Relaxed structures: CdFe2SiP

In CdFe2SiP, every Cd atom was replaced by Li, Mg, Y or La. Each began in the structure of CdFe2SiP, and the atoms and the lattice relaxed within its symmetry.

CdFe2SiP (I4mm), relaxed in vdW-DF2 (VASP):
{"group": "I4mm", "cell": {"a": 4.04, "c": 9.206}, "sites": [["Cd", "2a", 0, 0, 0.0077], ["Fe", "4b", 0, 0.5, 0.2538], ["P", "2a", 0, 0, 0.3686], ["Si", "2a", 0, 0, 0.6267]]}

CdFe2SiP (I4mm), relaxed in HISS (our DFT code):
{"group": "I4mm", "cell": {"a": 3.883, "c": 8.648}, "sites": [["Cd", "2a", 0, 0, 0.0058], ["Fe", "4b", 0, 0.5, 0.2555], ["P", "2a", 0, 0, 0.3632], ["Si", "2a", 0, 0, 0.6308]]}

LiFe2SiP (I4mm), relaxed in PBEsol (our DFT code):
{"group": "I4mm", "cell": {"a": 3.744, "c": 9.161}, "sites": [["Fe", "4b", 0, 0.5, 0.2559], ["Li", "2a", 0, 0, 0.0034], ["P", "2a", 0, 0, 0.372], ["Si", "2a", 0, 0, 0.6236]]}

LiFe2SiP (I4mm), relaxed in vdW-DF2 (VASP):
{"group": "I4mm", "cell": {"a": 3.877, "c": 9.353}, "sites": [["Fe", "4b", 0, 0.5, 0.2544], ["Li", "2a", 0, 0, 0.0053], ["P", "2a", 0, 0, 0.3716], ["Si", "2a", 0, 0, 0.625]]}

LiFe2SiP (I4mm), relaxed in r2SCAN+rVV10 (our DFT code):
{"group": "I4mm", "cell": {"a": 3.75, "c": 9.165}, "sites": [["Fe", "4b", 0, 0.5, 0.2554], ["Li", "2a", 0, 0, 0.0039], ["P", "2a", 0, 0, 0.3718], ["Si", "2a", 0, 0, 0.6241]]}

MgFe2SiP (I4mm), relaxed in PBEsol (our DFT code):
{"group": "I4mm", "cell": {"a": 3.806, "c": 9.028}, "sites": [["Fe", "4b", 0, 0.5, 0.255], ["Mg", "2a", 0, 0, 0.0052], ["P", "2a", 0, 0, 0.3697], ["Si", "2a", 0, 0, 0.6257]]}

MgFe2SiP (I4mm), relaxed in vdW-DF2 (VASP):
{"group": "I4mm", "cell": {"a": 3.928, "c": 9.226}, "sites": [["Fe", "4b", 0, 0.5, 0.253], ["Mg", "2a", 0, 0, 0.0092], ["P", "2a", 0, 0, 0.3703], ["Si", "2a", 0, 0, 0.6251]]}

MgFe2SiP (I4mm), relaxed in r2SCAN+rVV10 (our DFT code):
{"group": "I4mm", "cell": {"a": 3.8, "c": 9.059}, "sites": [["Fe", "4b", 0, 0.5, 0.2545], ["Mg", "2a", 0, 0, 0.0056], ["P", "2a", 0, 0, 0.3701], ["Si", "2a", 0, 0, 0.6258]]}

YFe2SiP (I4mm), relaxed in vdW-DF2 (VASP):
{"group": "I4mm", "cell": {"a": 3.972, "c": 9.668}, "sites": [["Fe", "4b", 0, 0.5, 0.2543], ["P", "2a", 0, 0, 0.3663], ["Si", "2a", 0, 0, 0.6351], ["Y", "2a", 0, 0, 0.0006]]}

LaFe2SiP (I4mm), relaxed in PBEsol (our DFT code):
{"group": "I4mm", "cell": {"a": 3.911, "c": 9.995}, "sites": [["Fe", "4b", 0, 0.5, 0.2558], ["La", "2a", 0, 0, 0.9986], ["P", "2a", 0, 0, 0.3562], ["Si", "2a", 0, 0, 0.6443]]}

LaFe2SiP (I4mm), relaxed in vdW-DF2 (VASP):
{"group": "I4mm", "cell": {"a": 4.032, "c": 10.647}, "sites": [["Fe", "4b", 0, 0.5, 0.2548], ["La", "2a", 0, 0, 0.9982], ["P", "2a", 0, 0, 0.3512], ["Si", "2a", 0, 0, 0.6517]]}

LaFe2SiP (I4mm), relaxed in r2SCAN+rVV10 (our DFT code):
{"group": "I4mm", "cell": {"a": 3.925, "c": 10.167}, "sites": [["Fe", "4b", 0, 0.5, 0.2555], ["La", "2a", 0, 0, 0.9984], ["P", "2a", 0, 0, 0.3526], ["Si", "2a", 0, 0, 0.6487]]}

LaFe2SiP (I4mm), relaxed in HSE06 (our DFT code):
{"group": "I4mm", "cell": {"a": 3.938, "c": 9.987}, "sites": [["Fe", "4b", 0, 0.5, 0.2557], ["La", "2a", 0, 0, 0.9983], ["P", "2a", 0, 0, 0.3495], ["Si", "2a", 0, 0, 0.6514]]}

LaFe2SiP (I4mm), relaxed in HISS (our DFT code):
{"group": "I4mm", "cell": {"a": 3.938, "c": 9.927}, "sites": [["Fe", "4b", 0, 0.5, 0.2558], ["La", "2a", 0, 0, 0.9987], ["P", "2a", 0, 0, 0.3462], ["Si", "2a", 0, 0, 0.6543]]}

MgFe2SiP (I4mm), held on the lattice of CdFe2SiP, relaxed in r2SCAN (our DFT code):
{"group": "I4mm", "cell": {"a": 3.882, "c": 8.981}, "sites": [["Fe", "4b", 0, 0.5, 0.2543], ["Mg", "2a", 0, 0, 0.0072], ["P", "2a", 0, 0, 0.3676], ["Si", "2a", 0, 0, 0.6273]]}

MgFe2SiP (I4mm), held on the lattice of CdFe2SiP, relaxed in PBEsol (our DFT code):
{"group": "I4mm", "cell": {"a": 3.87, "c": 8.91}, "sites": [["Fe", "4b", 0, 0.5, 0.255], ["Mg", "2a", 0, 0, 0.0059], ["P", "2a", 0, 0, 0.3678], ["Si", "2a", 0, 0, 0.627]]}

MgFe2SiP (I4mm), held on the lattice of CdFe2SiP, relaxed in vdW-DF2 (VASP):
{"group": "I4mm", "cell": {"a": 4.04, "c": 9.205}, "sites": [["Fe", "4b", 0, 0.5, 0.2524], ["Mg", "2a", 0, 0, 0.0118], ["P", "2a", 0, 0, 0.3672], ["Si", "2a", 0, 0, 0.6269]]}

MgFe2SiP (I4mm), held on the lattice of CdFe2SiP, relaxed in r2SCAN+rVV10 (our DFT code):
{"group": "I4mm", "cell": {"a": 3.872, "c": 8.954}, "sites": [["Fe", "4b", 0, 0.5, 0.2544], ["Mg", "2a", 0, 0, 0.0068], ["P", "2a", 0, 0, 0.3679], ["Si", "2a", 0, 0, 0.6271]]}
